Relaxed structures: In0.1875Ga0.8125As/In0.125Al0.8125Ga0.0625As0.8125P0.1875 on Al0.6875Ga0.3125As(001)

Each layer is strained to the substrate's lattice, and an alloy is one quasirandom cell.

Bulk In0.1875Ga0.8125As, strained in its (001) plane (In0.1875Ga0.8125As), relaxed in r2SCAN+rVV10:
{"group": "Pmm2", "cell": {"a": 8.006, "b": 8.006, "c": 11.603}, "sites": [["As", "2e", 0.2518, 0, 0.1849], ["As", "2e", 0.2627, 0, 0.6929], ["As", "2f", 0.261, 0.5, 0.6947], ["As", "2f", 0.263, 0.5, 0.1925], ["As", "2g", 0, 0.2391, 0.9304], ["As", "2g", 0, 0.2499, 0.4221], ["As", "2h", 0.5, 0.2483, 0.4399], ["As", "2h", 0.5, 0.2503, 0.9419], ["Ga", "1a", 0, 0, 0.0613], ["Ga", "1c", 0.5, 0, 0.0626], ["Ga", "1c", 0.5, 0, 0.5633], ["Ga", "1d", 0.5, 0.5, 0.0633], ["Ga", "1d", 0.5, 0.5, 0.5636], ["Ga", "4i", 0.2563, 0.2483, 0.8149], ["Ga", "4i", 0.2567, 0.2478, 0.3101], ["In", "1a", 0, 0, 0.5623], ["In", "1b", 0, 0.5, 0.0625], ["In", "1b", 0, 0.5, 0.5622]]}

Bulk In0.125Al0.8125Ga0.0625As0.8125P0.1875, strained in its (001) plane (13 Al, 13 As, 1 Ga, 2 In and 3 P atoms), relaxed in r2SCAN+rVV10:
32
Lattice="8.0059 0 0 0 8.0059 0 0 0 11.3808" pbc="T T T"
Al 4.062 4.015 0.727
Al 7.945 4.01 0.732
In 4.029 7.993 0.675
Al 7.973 8 0.687
P 5.996 3.996 2.148
As 2.007 4.092 2.056
As 1.907 7.92 2.145
As 6.093 0.013 2.236
Al 6.014 5.95 3.544
In 2.029 2.029 3.63
Al 5.973 2.06 3.586
Al 1.99 5.978 3.591
As 4.018 5.986 4.981
As 7.99 5.976 5
P 4.114 2.018 5.065
As 7.891 2.023 5.083
Ga 4.035 0.025 6.382
Al 4.064 3.975 6.423
Al 7.988 7.989 6.413
Al 7.952 4.016 6.458
As 2.011 0.007 7.812
As 2.001 3.996 7.785
P 6.01 4.008 7.813
As 6.005 8.001 7.842
Al 1.987 2.025 9.231
Al 6.02 2.059 9.19
Al 6.012 5.947 9.179
Al 1.991 5.981 9.218
As 4.018 2.115 10.583
As 4.024 5.888 10.562
As 7.978 5.991 10.646
As 7.99 2.016 10.667

A superlattice of the two layers (19 Al, 43 As, 21 Ga, 8 In and 5 P atoms), relaxed in r2SCAN:
96
Lattice="8.0059 0 0 0 8.0059 0 0 0 34.4761" pbc="T T T"
Ga 4.044 0.025 0.686
Ga 4.026 3.979 0.705
Ga 7.995 4.019 0.83
In 7.987 7.977 0.77
As 2.138 0.007 2.205
As 2.053 3.998 2.165
As 5.962 4.017 2.204
As 5.883 7.995 2.265
Ga 2.067 2.01 3.609
Ga 5.947 2.015 3.624
Ga 2.081 5.998 3.598
Ga 5.937 5.992 3.645
As 0.007 2.001 4.911
As 0.016 6.008 4.903
As 4.002 2.011 5.13
As 3.996 5.997 5.142
In 0.006 4.007 6.541
In 0.005 8.005 6.541
Ga 4.001 0.004 6.563
Ga 4.001 4.002 6.558
As 2.095 0.001 8.082
As 5.914 0 8.078
As 2.107 4.004 8.067
As 5.903 4.005 8.062
Ga 2.059 2.012 9.477
Ga 5.947 2.011 9.478
Ga 2.06 5.996 9.48
Ga 5.946 5.997 9.481
As 0.003 2.077 10.793
As 0.002 5.932 10.798
As 3.999 1.995 10.974
As 4 6.014 10.978
In 0.01 0.005 12.344
Ga 0.002 4.001 12.279
Ga 3.995 0.004 12.412
Ga 3.999 4.002 12.377
As 6.039 3.997 13.736
As 1.963 4.004 13.753
As 2.073 0.002 13.911
As 5.933 0.011 13.874
Ga 6.011 2.045 15.224
Ga 1.988 2.055 15.245
Ga 1.983 5.954 15.243
Ga 6.015 5.967 15.188
As 4.01 2.134 16.615
As 4.027 5.87 16.579
As 7.991 2.018 16.686
As 7.971 5.991 16.668
Al 4.065 4.02 18.141
Al 7.935 4.01 18.127
In 4.019 7.989 18.053
Al 7.976 8.002 18.083
As 1.999 4.096 19.448
As 1.907 7.918 19.539
As 6.084 0.013 19.621
P 5.998 3.995 19.554
Al 6.012 5.954 20.939
In 2.026 2.031 21.02
Al 5.971 2.056 20.981
Al 1.985 5.979 20.986
As 4.015 5.985 22.372
As 7.987 5.976 22.393
P 4.111 2.018 22.457
As 7.89 2.023 22.475
Ga 4.033 0.025 23.773
Al 4.061 3.975 23.815
Al 7.987 7.989 23.801
Al 7.95 4.015 23.85
As 2.006 0.006 25.199
As 1.998 3.996 25.179
P 6.008 4.006 25.203
As 6.006 8 25.227
Al 1.983 2.02 26.619
Al 6.02 2.054 26.575
Al 6.012 5.949 26.565
Al 1.987 5.985 26.607
As 4.024 5.899 27.944
As 4.017 2.1 27.965
As 7.975 5.993 28.035
As 7.986 2.011 28.056
Al 4.06 4.013 29.464
Al 7.944 4.008 29.495
In 4.035 7.991 29.462
Al 7.968 7.999 29.463
As 2.019 4.087 30.797
P 5.981 3.993 30.89
As 1.9 7.917 30.92
As 6.101 0.013 31.034
Al 6.009 5.922 32.31
Al 2 5.959 32.343
In 2.039 2.039 32.388
Al 5.965 2.086 32.356
As 8 5.872 33.727
As 4.016 5.993 33.747
P 4.112 2.013 33.838
As 7.898 2.122 33.821
